Relaxed structures: Pm-3m TbZn(100) on Fm-3m CaS(100)

5 cells of TbZn(100) on 4 of CaS(100), with [02-1] along [011]; the film is strained by +1.4% and +1.4% in the plane and −1.2% along its normal. The learned potential PET-MAD placed the film on the substrate, for up to three pairs of terminations. DFT then relaxed up to 6 Å on each side of the interface, with the rest of the substrate held and the rest of the film rigid, and the same atoms of each slab alone.

The interface (28 Ca, 28 S, 20 Tb and 20 Zn atoms), relaxed in r2SCAN+rVV10:
96
Lattice="8.0386 0 0 0 8.0386 0 0 0 46.08" pbc="T T F"
S 2.013 2.008 6.981
S 6.032 2.008 6.981
S 2.013 6.027 6.981
S 6.032 6.027 6.981
Ca 0.003 4.017 7.063
Ca 4.023 4.017 7.063
Ca 0.003 8.036 7.063
Ca 4.023 8.036 7.063
Ca 2.012 2.009 9.821
Ca 6.031 2.009 9.821
Ca 2.012 6.028 9.821
Ca 6.031 6.028 9.821
S 0 -0.001 9.856
S 4.02 -0.001 9.856
S 0 4.019 9.856
S 4.02 4.019 9.856
Ca 0 0 12.679
Ca 4.019 0 12.679
S 2.01 2.01 12.679
S 6.029 2.01 12.679
Ca 0 4.019 12.679
Ca 4.019 4.019 12.679
S 2.01 6.029 12.679
S 6.029 6.029 12.679
S 0 0 15.521
S 4.019 0 15.521
Ca 2.01 2.01 15.521
Ca 6.029 2.01 15.521
S 0 4.019 15.521
S 4.019 4.019 15.521
Ca 2.01 6.029 15.521
Ca 6.029 6.029 15.521
Ca 0 0 18.363
Ca 4.019 0 18.363
S 2.01 2.01 18.363
S 6.029 2.01 18.363
Ca 0 4.019 18.363
Ca 4.019 4.019 18.363
S 2.01 6.029 18.363
S 6.029 6.029 18.363
S 0 0.001 21.195
S 4.019 0.001 21.245
Ca 2.017 2.012 21.203
Ca 6.03 2.003 21.203
S 0 4.021 21.172
S 4.019 4.02 21.195
Ca 2.008 6.037 21.203
Ca 6.021 6.029 21.203
Ca -0.001 4.022 23.947
Ca 8.038 0.003 23.966
Ca 4.02 4.02 23.965
Ca 4.019 0.003 24.131
S 6.096 2 24.067
S 2.021 2.079 24.068
S 1.942 6.044 24.069
S 6.016 5.965 24.068
Tb 6.709 1.809 26.831
Tb 2.216 2.699 26.831
Tb 5.816 5.358 26.832
Tb 1.329 6.246 26.833
Tb 4.019 0.014 27.728
Zn 8.036 4.03 28.47
Zn 1.17 0.683 28.553
Zn 4.693 2.862 28.55
Zn 3.344 5.205 28.558
Zn 6.867 7.374 28.551
Tb 7.135 1.704 30.422
Tb 2.324 3.128 30.421
Tb 5.712 4.93 30.424
Tb 0.898 6.356 30.423
Tb 4.017 0.008 30.593
Zn 1.606 0.814 32.182
Zn 4.821 2.422 32.182
Zn 8.037 4.029 32.182
Zn 3.213 5.637 32.182
Zn 6.429 7.245 32.182
Tb 4.017 0.01 33.934
Tb 7.233 1.618 33.934
Tb 2.409 3.225 33.934
Tb 5.625 4.833 33.934
Tb 0.802 6.441 33.934
Zn 1.609 0.815 35.67
Zn 4.824 2.423 35.67
Zn 0.001 4.03 35.67
Zn 3.216 5.638 35.67
Zn 6.432 7.246 35.67
Tb 4.016 0.005 37.453
Tb 7.232 1.613 37.453
Tb 2.409 3.22 37.453
Tb 5.624 4.828 37.453
Tb 0.801 6.436 37.453
Zn 1.607 0.81 39.019
Zn 4.822 2.418 39.019
Zn -0.001 4.025 39.019
Zn 3.215 5.633 39.019
Zn 6.43 7.241 39.019

The strained slab of Pm-3m TbZn(100) alone (20 Tb and 20 Zn atoms), relaxed in r2SCAN+rVV10:
40
Lattice="8.0386 0 0 0 8.0386 0 0 0 25.6" pbc="T T F"
Tb 4.013 0.017 6.916
Tb 7.229 1.624 6.916
Tb 2.406 3.232 6.917
Tb 5.621 4.839 6.916
Tb 0.798 6.447 6.917
Zn 1.602 0.82 8.456
Zn 4.818 2.428 8.456
Zn 8.033 4.035 8.457
Zn 3.21 5.644 8.456
Zn 6.425 7.251 8.455
Tb 4.013 0.016 10.249
Tb 7.229 1.624 10.249
Tb 2.406 3.232 10.249
Tb 5.621 4.839 10.249
Tb 0.798 6.447 10.249
Zn 1.601 0.82 11.971
Zn 4.817 2.428 11.971
Zn 8.032 4.035 11.971
Zn 3.209 5.643 11.971
Zn 6.425 7.251 11.971
Tb 4.013 0.016 13.722
Tb 7.229 1.624 13.722
Tb 2.405 3.232 13.722
Tb 5.621 4.839 13.722
Tb 0.798 6.447 13.722
Zn 1.605 0.821 15.458
Zn 4.82 2.429 15.458
Zn 8.035 4.037 15.458
Zn 3.212 5.644 15.458
Zn 6.428 7.252 15.458
Tb 4.012 0.011 17.241
Tb 7.228 1.619 17.241
Tb 2.404 3.227 17.241
Tb 5.62 4.834 17.241
Tb 0.797 6.442 17.241
Zn 1.603 0.816 18.807
Zn 4.818 2.424 18.807
Zn 8.034 4.032 18.807
Zn 3.211 5.639 18.807
Zn 6.426 7.247 18.807

The interface (28 Ca, 28 S, 20 Tb and 20 Zn atoms), relaxed in r2SCAN+rVV10:
96
Lattice="8.0386 0 0 0 8.0386 0 0 0 44.8" pbc="T T F"
S 2.013 2.008 6.6
S 6.032 2.008 6.6
S 2.013 6.027 6.6
S 6.032 6.027 6.6
Ca 0.003 4.017 6.682
Ca 4.023 4.017 6.682
Ca 0.003 8.036 6.682
Ca 4.023 8.036 6.682
Ca 2.012 2.009 9.44
Ca 6.031 2.009 9.44
Ca 2.012 6.028 9.44
Ca 6.031 6.028 9.44
S 0 -0.001 9.475
S 4.02 -0.001 9.475
S 0 4.019 9.475
S 4.02 4.019 9.475
Ca 0 0 12.298
Ca 4.019 0 12.298
S 2.01 2.01 12.298
S 6.029 2.01 12.298
Ca 0 4.019 12.298
Ca 4.019 4.019 12.298
S 2.01 6.029 12.298
S 6.029 6.029 12.298
S 0 0 15.14
S 4.019 0 15.14
Ca 2.01 2.01 15.14
Ca 6.029 2.01 15.14
S 0 4.019 15.14
S 4.019 4.019 15.14
Ca 2.01 6.029 15.14
Ca 6.029 6.029 15.14
Ca 0 0 17.982
Ca 4.019 0 17.982
S 2.01 2.01 17.982
S 6.029 2.01 17.982
Ca 0 4.019 17.982
Ca 4.019 4.019 17.982
S 2.01 6.029 17.982
S 6.029 6.029 17.982
S 4.028 0 20.833
Ca 1.994 1.992 20.808
Ca 6.026 2.014 20.779
S -0.001 4.024 20.83
S 4.006 4.015 20.8
Ca 2.013 6.037 20.773
Ca 6.02 6.02 20.849
S 8.02 8.026 20.838
S 6 2.047 23.54
S 2.043 6.051 23.525
S 1.985 1.968 23.638
Ca 3.962 3.991 23.607
Ca 4.053 0.037 23.704
Ca 0.003 3.993 23.688
Ca 8.031 7.985 23.709
S 5.992 5.977 23.779
Zn 2.784 6.006 25.813
Zn 5.759 2.637 25.899
Zn 1.623 1.817 26.061
Zn 7 0.385 26.51
Zn 0.615 4.811 26.587
Tb 5.862 5.746 26.643
Tb 4.441 0.772 27.885
Tb 3.095 4.015 27.897
Tb 1.247 7.347 27.926
Tb 7.655 2.631 28.087
Zn 0.442 4.999 29.543
Zn 6.796 7.919 29.457
Zn 3.838 6.444 29.6
Zn 2.127 1.679 29.722
Zn 5.269 3.288 29.742
Tb 4.495 0.852 31.34
Tb 7.711 2.46 31.34
Tb 2.888 4.067 31.34
Tb 6.103 5.675 31.34
Tb 1.28 7.283 31.34
Zn 6.907 0.048 33.092
Zn 2.084 1.656 33.092
Zn 5.299 3.264 33.092
Zn 0.476 4.871 33.092
Zn 3.692 6.479 33.092
Tb 4.497 0.851 34.836
Tb 7.712 2.459 34.836
Tb 2.889 4.067 34.836
Tb 6.104 5.675 34.836
Tb 1.281 7.282 34.836
Zn 6.908 0.046 36.661
Zn 2.085 1.654 36.661
Zn 5.3 3.262 36.661
Zn 0.477 4.87 36.661
Zn 3.692 6.477 36.661
Tb 4.495 0.845 38.263
Tb 7.711 2.453 38.263
Tb 2.888 4.061 38.263
Tb 6.103 5.668 38.263
Tb 1.28 7.276 38.263

The strained slab of Pm-3m TbZn(100) alone (20 Tb and 20 Zn atoms), relaxed in r2SCAN+rVV10:
40
Lattice="8.0386 0 0 0 8.0386 0 0 0 25.6" pbc="T T F"
Zn 6.894 0.014 6.773
Zn 2.057 1.62 6.777
Zn 5.267 3.232 6.772
Zn 0.463 4.847 6.776
Zn 3.655 6.436 6.776
Tb 4.474 0.815 8.396
Tb 7.683 2.43 8.396
Tb 2.864 4.03 8.403
Tb 6.078 5.641 8.396
Tb 1.256 7.251 8.404
Zn 6.884 0.017 10.177
Zn 2.061 1.623 10.177
Zn 5.277 3.229 10.176
Zn 0.453 4.838 10.177
Zn 3.669 6.448 10.177
Tb 4.473 0.819 11.882
Tb 7.688 2.427 11.882
Tb 2.865 4.035 11.882
Tb 6.08 5.643 11.882
Tb 1.257 7.25 11.882
Zn 6.884 0.015 13.633
Zn 2.061 1.623 13.633
Zn 5.277 3.231 13.633
Zn 0.453 4.839 13.633
Zn 3.669 6.446 13.633
Tb 4.474 0.819 15.378
Tb 7.689 2.426 15.378
Tb 2.866 4.034 15.378
Tb 6.081 5.642 15.378
Tb 1.258 7.25 15.378
Zn 6.885 0.014 17.202
Zn 2.062 1.622 17.202
Zn 5.277 3.229 17.202
Zn 0.454 4.837 17.202
Zn 3.67 6.445 17.202
Tb 4.473 0.813 18.804
Tb 7.688 2.42 18.804
Tb 2.865 4.028 18.804
Tb 6.081 5.636 18.804
Tb 1.257 7.244 18.804
